Relaxed crystal structures

ZnVN2 (Pna21), relaxed in r2SCANh:
{"group": "Pna2_1", "cell": {"a": 5.604, "b": 6.351, "c": 5.166}, "sites": [["V", "4a", 0.0801, 0.6243, 0], ["Zn", "4a", 0.0868, 0.1235, 0.0045], ["N", "4a", 0.0993, 0.1386, 0.4015], ["N", "4a", 0.0729, 0.6122, 0.3646]]}
